Relaxed surfaces of LiSbO2 (P21/c)

Miller indices refer to the conventional cell with roughly a = 4.9 Å, b = 17.7 Å, c = 5.5 Å, beta = 90.1°. A slab's termination, or an adsorbate's site, needn't be the most stable one. Unless it was free, the lattice is the bulk crystal's, which may come from another functional.

A (010) slab (8 Li, 16 O and 8 Sb atoms), relaxed in r2SCAN+rVV10:
32
Lattice="4.8665 0 0 -0.0028 5.5075 0 0 0 28.4688" pbc="T T F"
Sb 1.196 2.858 7.137
Sb 3.629 5.24 7.136
O 3.117 3.33 7.486
O 0.683 4.768 7.488
O 3.243 0.381 8.868
O 0.809 2.209 8.869
Li 1.309 0.364 9.163
Li 3.742 2.225 9.166
Li 1.31 3.117 10.468
Li 3.741 4.98 10.467
O 3.242 3.135 10.765
O 0.807 4.962 10.764
O 3.119 0.581 12.146
O 0.686 2.009 12.149
Sb 1.201 0.101 12.496
Sb 3.634 2.49 12.499
Sb 1.23 3.017 15.97
Sb 3.663 5.407 15.973
O 4.177 3.498 16.32
O 1.744 4.927 16.322
O 4.057 0.546 17.705
O 1.622 2.372 17.703
Li 1.122 0.528 18.001
Li 3.554 2.39 18.001
Li 1.122 3.282 19.303
Li 3.554 5.144 19.306
O 4.055 3.298 19.6
O 1.621 5.127 19.601
O 4.181 0.739 20.981
O 1.747 2.177 20.982
Sb 1.235 0.267 21.333
Sb 3.668 2.65 21.332
